Relaxed point defects in Zn3Mg2S4Te (R3m)

Each is one defect in a periodic cell, named by the atoms that it adds and removes. Nearby atoms may have rearranged, and its site needn't be the most stable one. Unless it was free, the lattice is the bulk crystal's, which may come from another functional.

Mg in place of one S atom (Mg15S27Te7Zn21, charge +1, atomic moments summing to 0.5 μB), relaxed in r2SCAN:
70
Lattice="-7.9969 -6.9256 0 1.9992 -10.3883 0 0 -2.3085 16.3202" pbc="T T T"
Zn -5.988 -17.283 0.059
Zn -4.038 -13.882 0.074
Zn 0.053 -6.971 0.098
S -5.99 -10.402 2.259
S -2.007 -10.401 2.277
S -3.995 -6.93 2.259
S -1.981 -3.476 2.256
S -5.996 -17.291 2.379
S -4.067 -13.912 2.401
S 0.093 -6.991 2.429
Mg -4.003 -11.568 3.011
Mg -0.003 -11.562 3.024
Mg -5.988 -8.102 3.02
Mg -1.998 -8.08 3.024
Mg -3.983 -4.616 3.013
Mg 0.014 -4.636 3.011
Mg -5.961 -15.106 3.532
S -3.954 -11.5 5.5
S -0.061 -11.532 5.498
S -6.015 -8.125 5.491
S -2.131 -8.039 5.49
S -3.863 -4.602 5.478
S -0.041 -4.507 5.498
Zn -3.877 -16.158 5.867
Zn -0.186 -9.22 6
Zn -1.978 -12.741 6.208
Zn -4.043 -9.197 6.2
Zn -1.971 -5.783 6.228
Zn -0.062 -2.2 6.194
Zn -6.01 -12.044 6.281
Mg -5.986 -15.007 6.965
S -4.053 -16.154 8.463
S -5.996 -12.837 8.466
S -1.974 -12.705 8.547
S 0.039 -9.225 8.493
S -0.016 -2.319 8.544
S -4.001 -9.246 8.551
S -2.021 -5.776 8.566
Zn -5.986 -17.368 9.313
Zn -3.886 -13.902 9.293
Zn -2.016 -10.427 9.271
Zn -6.005 -10.251 9.304
Zn -0.099 -6.956 9.307
Zn -3.987 -6.949 9.27
Zn -1.993 -3.479 9.304
S -5.993 -17.339 11.624
S -4 -13.876 11.602
S -5.995 -10.42 11.595
S -1.98 -10.392 11.59
S -4.004 -6.946 11.599
S 0.004 -6.938 11.617
S -2.01 -3.479 11.632
Mg -5.996 -15.031 12.434
Mg -2.007 -15.032 12.447
Mg -3.974 -11.561 12.393
Mg 0.002 -11.559 12.445
Mg -5.991 -8.105 12.439
Mg -1.996 -8.093 12.441
Mg -0.007 -4.627 12.433
Te -6.001 -15.025 15.226
Te -2.04 -15.038 15.232
Te -3.994 -11.551 15.165
Te 0.013 -11.551 15.229
Te -6.005 -8.078 15.216
Te -1.944 -8.108 15.237
Te -0.004 -4.569 15.207
Zn -6.001 -12.694 16.259
Zn -1.994 -12.714 16.275
Zn -3.987 -9.238 16.26
Zn -1.985 -5.773 16.258

Mg in place of one S atom (Mg15S27Te7Zn21, charge -1, atomic moments summing to 0.5 μB), relaxed in r2SCAN:
70
Lattice="-7.9969 -6.9256 0 1.9992 -10.3883 0 0 -2.3085 16.3202" pbc="T T T"
Zn -5.98 -17.257 0.037
Zn -3.999 -13.858 0.01
Zn -2.001 -10.411 0.014
Zn -5.998 -10.387 0.068
Zn -0.023 -6.936 0.058
S -5.997 -17.235 2.348
S -4.029 -13.826 2.324
S -2.047 -10.386 2.323
S -4.007 -6.887 2.3
S -2.029 -3.439 2.277
S -6.02 -10.377 2.368
S -0.021 -6.903 2.359
Mg -0.009 -11.511 3.067
Mg -6.005 -8.053 3.118
Mg -2.021 -8.068 3.124
Mg -4.024 -4.58 3.12
Mg -4.033 -11.541 3.237
Mg -0.047 -4.585 3.19
Mg -6.013 -14.934 3.263
S -0.024 -11.478 5.497
S -6.008 -8.106 5.549
S -2.004 -8.02 5.557
S -4.107 -4.575 5.551
S -0.124 -4.554 5.585
S -6.01 -14.953 5.711
S -4.017 -11.535 5.667
Zn -2.005 -12.614 6.229
Zn -3.943 -9.25 6.217
Zn -2.08 -5.657 6.199
Zn -0.09 -2.311 6.195
Zn -4.071 -16.215 6.265
Zn 0.02 -9.214 6.25
Zn -5.796 -12.911 7.534
S -3.96 -16.313 8.607
S -1.811 -12.701 8.572
S -3.945 -9.248 8.57
S -0.043 -9.249 8.595
S -2.133 -5.747 8.558
S -0.042 -2.215 8.553
Zn -3.868 -13.901 8.696
Zn -6.064 -10.437 8.711
Zn -0.033 -6.8 8.705
Zn -1.988 -10.436 9.245
Zn -6.029 -17.273 9.26
Zn -3.999 -7.012 9.266
Zn -1.908 -3.484 9.262
Mg -5.904 -12.778 10.14
S -5.972 -10.561 11.528
S 0.159 -6.885 11.55
S -5.968 -17.368 11.647
S -4.077 -13.815 11.612
S -1.959 -10.396 11.637
S -3.965 -6.971 11.642
S -1.99 -3.505 11.65
Mg -2.045 -15.018 12.334
Mg -5.961 -8.201 12.318
Mg -1.888 -8.059 12.323
Mg 0.021 -11.581 12.423
Mg -5.966 -15.093 12.52
Mg -3.929 -11.532 12.508
Mg -0.004 -4.629 12.505
Te -2.032 -14.994 15.161
Te -0.011 -11.54 15.234
Te -6.006 -8.076 15.154
Te -1.974 -8.077 15.161
Te -6.018 -14.999 15.278
Te -4.006 -11.532 15.268
Te 0.001 -4.589 15.28
Zn -3.994 -9.19 16.307
Zn -2.03 -5.775 16.288

Mg in place of one S atom (Mg15S27Te7Zn21, charge -3, atomic moments summing to 0.4 μB), loosely relaxed in r2SCAN:
70
Lattice="-7.9969 -6.9256 0 1.9992 -10.3883 0 0 -2.3085 16.3202" pbc="T T T"
Zn -5.983 -17.287 0.006
Zn -3.981 -13.867 0.02
Zn -1.964 -10.406 0.003
Zn -3.995 -6.892 0.026
Zn -0.034 -6.942 0.032
Zn -5.998 -10.395 0.069
S -5.98 -17.312 2.303
S -4.002 -13.843 2.324
S -1.971 -10.376 2.299
S -4.003 -6.916 2.336
S -0.007 -6.923 2.329
S -2.038 -3.476 2.296
S -6.001 -10.401 2.365
Mg 0.015 -11.551 3.102
Mg -5.998 -15.015 3.182
Mg -3.962 -11.53 3.178
Mg -5.998 -8.089 3.163
Mg -1.993 -8.076 3.152
Mg -4.022 -4.609 3.172
Mg -0.036 -4.61 3.182
S -5.996 -15.171 5.544
S 0.017 -11.556 5.508
S -3.828 -11.457 5.538
S -0.134 -4.548 5.546
S -5.944 -8.173 5.571
S -1.933 -8.001 5.557
S -4.087 -4.624 5.576
Zn -4.073 -16.277 6.25
Zn 0.053 -9.282 6.25
Zn -1.977 -12.652 6.257
Zn -3.838 -9.25 6.252
Zn -2.041 -5.663 6.262
Zn -0.038 -2.341 6.263
Zn -6.02 -12.669 7.549
Zn -5.904 -10.472 8.549
S -4.002 -16.298 8.588
Zn -4.124 -13.836 8.574
S -1.895 -12.745 8.592
S -0.081 -9.328 8.585
S -3.855 -9.134 8.591
Zn 0.078 -6.863 8.579
S -2.119 -5.708 8.597
S -0.026 -2.197 8.596
Zn -6.055 -17.271 9.215
Zn -2.011 -10.483 9.213
Zn -3.995 -6.906 9.243
Zn -1.918 -3.441 9.22
Mg -6.014 -12.664 10.132
S -5.994 -17.312 11.646
S -2.009 -10.379 11.641
S -4.104 -13.784 11.726
S -6.016 -10.494 11.736
S -4.005 -6.92 11.652
S 0.087 -6.869 11.719
S -2.019 -3.462 11.653
Mg -2.078 -14.966 12.314
Mg -5.998 -8.147 12.32
Mg -1.944 -8.039 12.312
Mg -0.005 -11.534 12.363
Mg -6.003 -15.045 12.528
Mg -3.972 -11.508 12.534
Mg -0.056 -4.598 12.537
Te -2.019 -14.997 15.168
Te 0.004 -11.539 15.186
Te -5.995 -8.079 15.179
Te -2.004 -8.083 15.177
Te -6.008 -15.014 15.303
Te -3.999 -11.538 15.307
Te -0.017 -4.615 15.304
Zn -2.041 -5.79 16.318

Mg in place of one Te atom (Mg15S28Te6Zn21, charge +2), loosely relaxed in r2SCAN:
70
Lattice="-7.9969 -6.9256 0 1.9992 -10.3883 0 0 -2.3085 16.3202" pbc="T T T"
Zn -7.87 -7.107 0.003
Zn -4.352 -13.388 0.08
Zn -2.044 -10.242 0.067
Zn -3.977 -7.033 0.069
Zn 0.269 -6.702 0.135
S -5.976 -17.335 2.316
S -4.039 -13.792 2.329
S -6.01 -10.476 2.251
S -2.023 -3.466 2.321
S -1.999 -10.344 2.362
S -4.019 -6.93 2.356
S 0.037 -6.904 2.39
Mg -5.972 -15.03 3.145
Mg 0.004 -11.538 3.096
Mg -6.006 -8.163 3.078
Mg -1.995 -8.046 3.15
Mg -4.032 -4.594 3.083
Mg -4.015 -11.503 3.168
Mg -0.007 -4.585 3.155
S -5.991 -14.986 5.607
S -4 -11.506 5.615
S 0.02 -11.499 5.572
S -5.996 -8.066 5.568
S -1.992 -8.036 5.611
S -4.027 -4.586 5.559
S 0.004 -4.589 5.609
Zn -1.979 -12.659 6.215
Zn -2.017 -5.723 6.237
Zn -3.993 -16.146 6.256
Zn -5.986 -12.677 6.271
Zn -3.997 -9.2 6.274
Zn 0.008 -9.195 6.262
Zn 0.008 -2.291 6.252
S -1.925 -12.608 8.568
S -3.986 -9.191 8.628
S -2.083 -5.691 8.586
S 0.019 -2.3 8.63
S -4.029 -16.093 8.668
S -5.997 -12.686 8.652
S 0.037 -9.163 8.671
Zn -5.99 -17.348 8.952
Zn -3.858 -13.686 9.262
Zn -5.941 -10.365 9.336
Zn -2.001 -10.342 9.333
Zn -4.007 -6.916 9.34
Zn -0.141 -6.76 9.267
Zn -2.003 -3.416 9.336
Mg -5.996 -14.936 10.998
S -3.972 -13.81 11.613
S -0.022 -6.89 11.617
S -2.02 -10.384 11.675
S -6.006 -10.346 11.676
S -3.973 -6.892 11.681
S -1.972 -3.437 11.68
S -5.996 -17.155 11.979
Mg -1.989 -14.97 12.445
Mg -1.983 -8.081 12.445
Mg -4.029 -11.526 12.477
Mg -0.051 -11.543 12.463
Mg -5.932 -8.068 12.478
Mg 0.022 -4.607 12.489
Mg -5.987 -16.421 14.348
Te -2.084 -14.883 15.262
Te -4.19 -11.681 15.278
Te 0.12 -11.486 15.311
Te -1.911 -8.193 15.272
Te -5.987 -7.895 15.308
Te 0.078 -4.865 15.268
Zn -5.994 -13.466 16.243
Zn -2.1 -5.806 16.318

Mg in place of one Te atom (Mg15S28Te6Zn21, charge +4), loosely relaxed in r2SCAN:
70
Lattice="-7.9969 -6.9256 0 1.9992 -10.3883 0 0 -2.3085 16.3202" pbc="T T T"
Zn -4.067 -7.025 0.008
Zn -1.937 -10.445 0.072
Zn -2.103 -3.625 0.079
Zn 0.025 -0.197 0.073
Zn -3.711 -14.135 0.246
Zn -6.015 -10.034 0.234
Zn -0.273 -7.249 0.281
S -5.997 -17.449 2.35
S -2.003 -10.415 2.349
S -4.014 -7.012 2.316
S -4.025 -13.92 2.436
S -6.008 -10.446 2.406
S -2.041 -3.525 2.355
S 0.008 -6.996 2.464
Mg -6 -15.15 3.184
Mg -3.969 -11.585 3.18
Mg -0.026 -11.606 3.182
Mg -5.986 -8.12 3.246
Mg -2.036 -8.138 3.238
Mg -4.003 -4.718 3.21
Mg -0.05 -4.657 3.179
S -5.982 -15.034 5.624
S -4.009 -11.551 5.624
S 0.023 -11.546 5.638
S 0.008 -4.655 5.618
S -5.994 -8.082 5.682
S -2.001 -8.104 5.68
S -4.007 -4.636 5.654
Zn -1.99 -12.693 6.249
Zn -4 -16.16 6.334
Zn -5.985 -12.733 6.254
Zn -4.005 -9.255 6.331
Zn 0.036 -9.235 6.293
Zn -2.001 -5.788 6.278
Zn 0.012 -2.353 6.268
S -1.961 -12.599 8.608
S -2.063 -5.752 8.649
S 0.011 -2.459 8.632
S -4.033 -16.114 8.732
S -5.979 -12.749 8.656
S -4.008 -9.237 8.689
S 0.119 -9.173 8.694
Zn -3.864 -13.742 9.188
Zn -0.096 -6.818 9.167
Zn -5.945 -17.585 9.277
Zn -5.951 -10.447 9.332
Zn -1.944 -10.283 9.271
Zn -2.054 -3.451 9.294
Zn -4.016 -6.945 9.366
Mg -5.99 -15.11 10.667
S -5.916 -17.334 11.625
S -0.233 -13.741 11.649
S -1.833 -10.22 11.613
S -4.142 -13.774 11.717
S -3.946 -6.922 11.712
S 0.146 -6.837 11.723
S -6 -10.495 11.755
Mg -3.765 -11.378 12.215
Mg -0.24 -4.444 12.199
Mg 0.063 -11.451 12.433
Mg -5.937 -8.096 12.424
Mg -2.144 -15.026 12.47
Mg -1.906 -7.982 12.49
Mg -6.005 -12.992 13.274
Te -4.021 -11.736 15.107
Te -0.039 -4.877 15.116
Te 0.091 -11.627 15.242
Te -6.082 -8.144 15.227
Te -2.073 -15.049 15.265
Te -1.955 -8.229 15.278

Mg in place of one Te atom (Mg15S28Te6Zn21, charge -2), loosely relaxed in r2SCAN:
70
Lattice="-7.9969 -6.9256 0 1.9992 -10.3883 0 0 -2.3085 16.3202" pbc="T T T"
Zn -5.953 -11.565 0.242
Zn -4.041 -13.156 0.273
Zn 0.074 -6.12 0.26
S -5.996 -17.322 2.232
S -1.998 -10.416 2.28
S -4.019 -6.987 2.283
S -1.957 -3.499 2.251
S -5.974 -10.451 2.424
S -0.062 -6.987 2.522
S -3.895 -13.918 2.554
Mg 0.02 -11.565 2.995
Mg -6.031 -8.121 3.032
Mg -5.983 -15.031 3.069
Mg -3.976 -11.574 3.126
Mg -2.057 -8.15 3.123
Mg -3.895 -4.697 3.083
Mg 0.021 -4.649 3.104
S 0.021 -11.547 5.482
S -5.997 -8.082 5.52
S -3.959 -4.638 5.549
S -5.997 -15.019 5.551
S -3.977 -11.535 5.591
S -2.03 -8.095 5.585
S -0.007 -4.634 5.565
Zn -3.983 -16.164 6.209
Zn -5.987 -12.702 6.222
Zn -1.964 -12.701 6.198
Zn 0.003 -9.245 6.211
Zn 0.01 -2.328 6.202
Zn -4.014 -9.241 6.272
Zn -1.993 -5.783 6.261
S -3.988 -16.143 8.545
S -1.951 -12.66 8.534
S 0.009 -2.344 8.534
S -5.989 -12.683 8.566
S -4.012 -9.224 8.615
S -0.009 -9.226 8.552
S -2.016 -5.757 8.59
Zn -5.991 -17.354 9.196
Zn -3.957 -13.818 9.218
Zn -5.996 -10.39 9.335
Zn -1.992 -10.379 9.307
Zn -4.007 -6.907 9.302
Zn -0.003 -6.908 9.261
Zn -1.985 -3.444 9.3
S -5.996 -17.311 11.486
S -3.975 -13.775 11.527
S -2.019 -10.364 11.65
S -4.002 -6.878 11.635
S -0.027 -6.862 11.568
S -2.003 -3.386 11.636
S -6.007 -10.333 11.67
Mg -5.984 -14.948 12.345
Mg -2.023 -14.941 12.422
Mg -1.982 -8.039 12.436
Mg -4.023 -11.528 12.522
Mg 0.03 -11.448 12.488
Mg -6.025 -7.995 12.485
Mg -0.029 -4.577 12.493
Mg -5.967 -15.895 14.89
Te -1.881 -14.829 15.172
Te -2.164 -8.173 15.194
Te 0.133 -4.726 15.227
Te -4.28 -11.809 15.299
Te 0.073 -11.171 15.299
Te -6.034 -7.788 15.289
Zn -0.025 -2.339 16.13
Zn -1.981 -12.474 16.232
Zn -4.192 -9.397 16.243
Zn -1.975 -5.791 16.189

Mg in place of one Te atom (Mg15S28Te6Zn21, charge +1, atomic moments summing to 0.3 μB), loosely relaxed in r2SCAN:
70
Lattice="-7.9969 -6.9256 0 1.9992 -10.3883 0 0 -2.3085 16.3202" pbc="T T T"
Zn -6.046 -11.031 0
Zn -2.031 -10.247 0.006
Zn -3.935 -6.999 0.032
Zn -4.558 -13.308 0.139
Zn 0.511 -6.536 0.149
S -5.987 -17.302 2.288
S -6.018 -10.417 2.316
S -2.002 -10.324 2.315
S -4.016 -6.904 2.325
S -2.029 -3.444 2.289
S -4.044 -13.779 2.36
S 0.033 -6.877 2.388
Mg -0.002 -11.519 3.077
Mg -6.012 -8.1 3.09
Mg -1.994 -8.028 3.13
Mg -4.026 -4.574 3.083
Mg -5.988 -15.004 3.161
Mg -4.006 -11.481 3.171
Mg -0.025 -4.568 3.165
S 0.017 -11.516 5.541
S -4.018 -4.589 5.547
S -5.993 -14.992 5.603
S -3.993 -11.508 5.605
S -5.992 -8.069 5.557
S -1.994 -8.047 5.585
S -0.009 -4.588 5.602
Zn -1.975 -12.667 6.233
Zn -3.99 -16.156 6.26
Zn -5.993 -12.673 6.261
Zn -3.993 -9.203 6.275
Zn 0.009 -9.223 6.264
Zn -2.02 -5.736 6.252
Zn 0.005 -2.285 6.263
S -3.989 -16.14 8.617
S -5.992 -12.682 8.605
S -1.954 -12.656 8.574
S -3.998 -9.208 8.624
S 0.013 -9.22 8.618
S -2.036 -5.74 8.591
S 0.003 -2.299 8.613
Zn -5.978 -17.327 9.221
Zn -3.941 -13.799 9.208
Zn -0.041 -6.881 9.212
Zn -5.985 -10.38 9.284
Zn -1.997 -10.366 9.291
Zn -3.992 -6.913 9.326
Zn -1.992 -3.451 9.303
S -3.906 -13.781 11.558
S -5.997 -10.399 11.648
S -0.063 -6.865 11.564
S -5.984 -17.329 11.677
S -2 -10.368 11.658
S -3.966 -6.913 11.69
S -1.994 -3.471 11.67
Mg -5.979 -14.862 11.949
Mg -0.049 -11.572 12.415
Mg -3.992 -11.523 12.449
Mg -5.923 -8.119 12.42
Mg -2.002 -14.995 12.466
Mg -1.965 -8.077 12.473
Mg 0.007 -4.608 12.464
Mg -5.962 -16.512 14.272
Te -2.196 -14.911 15.282
Te -4.199 -11.66 15.264
Te 0.133 -11.433 15.281
Te -1.824 -8.193 15.301
Te -5.985 -7.881 15.268
Te 0.033 -4.831 15.258
Zn -7.874 -9.378 16.285
Zn -2.159 -5.802 16.279

Mg in place of one Te atom (Mg15S28Te6Zn21, charge +3, atomic moments summing to 0.4 μB), loosely relaxed in r2SCAN:
70
Lattice="-7.9969 -6.9256 0 1.9992 -10.3883 0 0 -2.3085 16.3202" pbc="T T T"
Zn -4.051 -6.955 0.016
Zn -6.017 -10.559 0.058
Zn -1.957 -10.276 0.05
Zn -7.94 -7.032 0.072
Zn -0.04 -6.997 0.148
Zn -2.089 -3.517 0.055
Zn -3.826 -13.927 0.158
S -6 -10.456 2.321
S -1.998 -10.366 2.345
S -4.002 -6.953 2.32
S -5.989 -17.378 2.356
S -4.018 -13.855 2.396
S 0.041 -6.932 2.395
S -2.03 -3.48 2.353
Mg -5.979 -8.124 3.145
Mg -5.987 -15.076 3.168
Mg -0.021 -11.556 3.155
Mg -3.976 -11.537 3.168
Mg -1.998 -8.077 3.17
Mg -4.006 -4.657 3.173
Mg -0.024 -4.618 3.158
S -5.99 -15.029 5.621
S -4.008 -11.558 5.623
S 0.006 -11.532 5.623
S -5.992 -8.086 5.611
S -1.99 -8.088 5.629
S -4.013 -4.631 5.633
S 0.006 -4.649 5.605
Zn 0.004 -2.334 6.227
Zn -4.003 -16.174 6.308
Zn -5.993 -12.731 6.268
Zn -1.989 -12.699 6.262
Zn -3.996 -9.247 6.285
Zn 0.019 -9.227 6.305
Zn -2.002 -5.785 6.264
S -1.959 -12.642 8.632
S -4 -9.232 8.637
S -2.066 -5.766 8.637
S 0 -2.448 8.582
S -4.051 -16.131 8.716
S -5.99 -12.755 8.683
S 0.075 -9.191 8.712
Zn -3.868 -13.76 9.244
Zn -0.12 -6.829 9.226
Zn -5.971 -17.596 9.289
Zn -5.958 -10.402 9.333
Zn -1.993 -10.328 9.335
Zn -2.022 -3.48 9.335
Zn -4.026 -6.959 9.362
Mg -6.006 -15.11 10.611
S -5.982 -17.31 11.633
S -0.076 -13.834 11.677
S -6.014 -10.358 11.671
S -1.974 -10.366 11.668
S -3.941 -6.919 11.698
S -4.172 -13.883 11.799
S 0.163 -6.943 11.8
Mg -3.986 -11.475 12.372
Mg 0.016 -11.517 12.43
Mg -5.965 -8.038 12.421
Mg -0.05 -4.54 12.378
Mg -2.062 -15.013 12.463
Mg -1.939 -8.078 12.464
Mg -6.026 -14.013 13.715
Te -4.079 -11.636 15.193
Te 0.119 -11.515 15.246
Te -6.049 -8.024 15.229
Te -0.013 -4.76 15.206
Te -2.052 -14.914 15.262
Te -1.95 -8.149 15.263

Mg in place of one Te atom (Mg15S28Te6Zn21, charge -1, atomic moments summing to 0.5 μB), loosely relaxed in r2SCAN:
70
Lattice="-7.9969 -6.9256 0 1.9992 -10.3883 0 0 -2.3085 16.3202" pbc="T T T"
Zn -4.09 -13.298 0.144
Zn -6.053 -11.444 0.054
Zn 0.153 -6.304 0.308
S -5.987 -17.32 2.256
S -5.991 -10.454 2.345
S -2 -10.375 2.299
S -4.036 -6.953 2.296
S -1.979 -3.483 2.266
S -3.954 -13.836 2.432
S -0.051 -6.949 2.537
Mg 0.012 -11.548 3.021
Mg -5.978 -15.022 3.089
Mg -6.026 -8.139 3.054
Mg -2.069 -8.106 3.146
Mg -3.955 -4.641 3.07
Mg -3.992 -11.52 3.153
Mg 0.012 -4.606 3.151
S 0.02 -11.533 5.495
S -5.998 -8.083 5.532
S -3.984 -4.616 5.533
S -5.992 -15.008 5.555
S -3.985 -11.529 5.599
S -2.03 -8.076 5.595
S -0.007 -4.618 5.59
Zn -3.983 -16.163 6.222
Zn -5.991 -12.696 6.25
Zn -1.962 -12.688 6.217
Zn 0.001 -9.234 6.225
Zn 0.005 -2.313 6.227
Zn -4.015 -9.23 6.284
Zn -2.008 -5.763 6.265
S -3.985 -16.146 8.558
S -5.988 -12.682 8.585
S -1.948 -12.659 8.552
S -4.012 -9.22 8.627
S -0.009 -9.222 8.561
S -2.033 -5.745 8.594
S 0.006 -2.341 8.557
Zn -5.992 -17.351 9.194
Zn -3.952 -13.818 9.213
Zn -0.021 -6.898 9.225
Zn -5.996 -10.387 9.336
Zn -1.994 -10.371 9.306
Zn -4.005 -6.909 9.324
Zn -1.985 -3.446 9.321
S -5.99 -17.318 11.49
S -3.954 -13.774 11.529
S -0.035 -6.86 11.541
S -2.009 -10.364 11.66
S -6.002 -10.344 11.681
S -3.984 -6.884 11.669
S -1.991 -3.404 11.667
Mg -5.981 -14.933 12.236
Mg -2.018 -14.947 12.428
Mg -6.014 -8.006 12.447
Mg -1.961 -8.048 12.446
Mg -4.011 -11.529 12.497
Mg 0.031 -11.462 12.455
Mg -0.007 -4.599 12.477
Mg -6.036 -15.95 14.741
Te -1.915 -14.824 15.215
Te -2.064 -8.203 15.247
Te 0.137 -4.806 15.239
Te -4.253 -11.79 15.295
Te 0.136 -11.266 15.293
Te -6.018 -7.827 15.268
Zn -7.945 -9.332 16.198
Zn -2.01 -5.81 16.225
Zn -1.975 -12.458 16.275
Zn -4.141 -9.381 16.275

Zn in place of one S atom (Mg14S27Te7Zn22, charge +2), loosely relaxed in r2SCAN:
70
Lattice="-7.9969 -6.9256 0 1.9992 -10.3883 0 0 -2.3085 16.3202" pbc="T T T"
Zn -5.97 -10.384 0.004
Zn -2.008 -10.371 0.006
Zn -4.004 -6.955 0.005
Mg -5.997 -15.009 1.786
S -6.003 -17.34 2.317
S -3.976 -13.844 2.31
S -5.997 -10.362 2.317
S -2.019 -10.405 2.319
S -3.971 -6.937 2.319
S -0.013 -6.907 2.328
S -1.997 -3.462 2.308
Mg -3.985 -4.636 3.044
Mg -4.026 -11.54 3.058
Mg -0.022 -11.544 3.053
Mg -5.975 -8.057 3.057
Mg -1.986 -8.111 3.066
Mg 0.015 -4.592 3.054
S -0.031 -11.582 5.54
S -3.974 -11.537 5.541
S -5.996 -8.12 5.54
S -2.041 -8.068 5.548
S -3.928 -4.627 5.529
S -0.006 -4.551 5.536
Zn -6.079 -14.942 5.759
Zn -2.007 -12.744 6.291
Zn -4.01 -9.253 6.264
Zn -1.934 -5.762 6.299
Zn -0.027 -2.261 6.31
Zn -6.001 -12.211 6.393
Zn -0.433 -9.483 6.396
Zn -5.515 -6.04 6.402
S -4.011 -16.158 8.601
S -5.993 -12.688 8.617
S -1.991 -12.695 8.598
S -3.999 -9.24 8.592
S 0.005 -9.238 8.613
S -2.006 -5.773 8.611
S -0.007 -2.31 8.614
Zn -5.997 -17.358 9.338
Zn -3.968 -13.835 9.306
Zn -2.021 -10.409 9.344
Zn -5.995 -10.348 9.345
Zn -3.982 -6.951 9.342
Zn -0.018 -6.913 9.307
Zn -1.997 -3.465 9.333
S -4.018 -13.856 11.628
S 0.008 -6.938 11.626
S -5.995 -17.312 11.659
S -5.996 -10.377 11.656
S -1.995 -10.402 11.655
S -4.014 -6.929 11.651
S -1.997 -3.451 11.651
Mg -2.005 -14.996 12.392
Mg -4.002 -11.551 12.428
Mg -2 -8.081 12.395
Mg -0.001 -4.626 12.394
Mg -6 -15.01 12.458
Mg 0.01 -11.54 12.468
Mg -6.006 -8.078 12.475
Te -1.95 -14.955 15.171
Te -3.999 -11.547 15.209
Te -2.072 -8.055 15.181
Te 0.013 -4.682 15.171
Te -5.994 -15.022 15.281
Te 0.015 -11.521 15.289
Te -6.017 -8.077 15.291
Zn -3.881 -16.098 16.28
Zn -0.116 -9.16 16.302
Zn -1.993 -5.768 16.317
Zn -0.006 -2.445 16.287

Zn in place of one S atom (Mg14S27Te7Zn22, charge -2), relaxed in r2SCAN:
70
Lattice="-7.9969 -6.9256 0 1.9992 -10.3883 0 0 -2.3085 16.3202" pbc="T T T"
Zn -6 -10.372 0.004
Zn -2.007 -10.354 0.002
Zn -7.99 -6.925 0.004
Zn 0.013 -6.886 0.004
Zn -3.999 -13.771 0.062
S -5.988 -17.309 2.319
S -5.998 -10.394 2.314
S -1.995 -10.363 2.313
S -3.983 -6.927 2.319
S 0.007 -6.894 2.323
S -2.012 -3.465 2.263
S -4.008 -13.798 2.371
Mg -6 -14.983 3.135
Mg -0.002 -11.554 3.093
Mg -5.985 -8.096 3.127
Mg -4.005 -4.61 3.116
Mg -3.985 -11.492 3.23
Mg -1.977 -8.068 3.153
Mg -0.017 -4.584 3.191
S -6.019 -15.419 5.537
S -0.003 -11.666 5.519
S -4.077 -4.68 5.546
S -3.917 -11.539 5.612
S -5.938 -8.244 5.554
S -1.982 -8.07 5.584
S -0.079 -4.621 5.577
Zn -2.03 -12.712 6.244
Zn -3.937 -16.398 6.272
Zn -0.117 -9.437 6.265
Zn -3.908 -9.338 6.314
Zn -2.012 -5.699 6.256
Zn 0 -2.42 6.278
Zn -6.048 -14.073 7.36
S -3.983 -16.3 8.603
S -1.886 -12.737 8.579
S -0.104 -9.344 8.594
S -2.121 -5.696 8.595
S 0 -2.196 8.622
S -3.926 -9.142 8.661
Zn -3.973 -13.84 8.918
Zn -5.953 -12.363 8.892
Zn -0.044 -6.822 8.894
Zn -6.061 -17.279 9.276
Zn -2.047 -10.48 9.281
Zn -3.982 -6.91 9.33
Zn -1.919 -3.424 9.273
Zn -5.968 -10.152 9.458
S -4.021 -13.778 11.512
S 0.008 -6.833 11.483
S -6.016 -17.211 11.662
S -2.007 -10.354 11.656
S -3.977 -6.826 11.701
S -1.985 -3.389 11.651
S -6.003 -10.148 11.858
Mg -6.017 -14.876 12.327
Mg -4.044 -11.49 12.336
Mg -1.944 -8.006 12.336
Mg 0.031 -4.559 12.337
Mg -2.034 -14.879 12.358
Mg 0.008 -11.477 12.423
Mg -6 -7.867 12.542
Te -5.988 -14.976 15.18
Te -2.014 -14.962 15.192
Te -4.01 -11.528 15.194
Te 0.011 -11.513 15.233
Te -1.993 -8.062 15.178
Te 0.007 -4.59 15.179
Te -5.989 -8.007 15.323
Zn -3.973 -9.233 16.318
Zn -1.992 -5.748 16.267
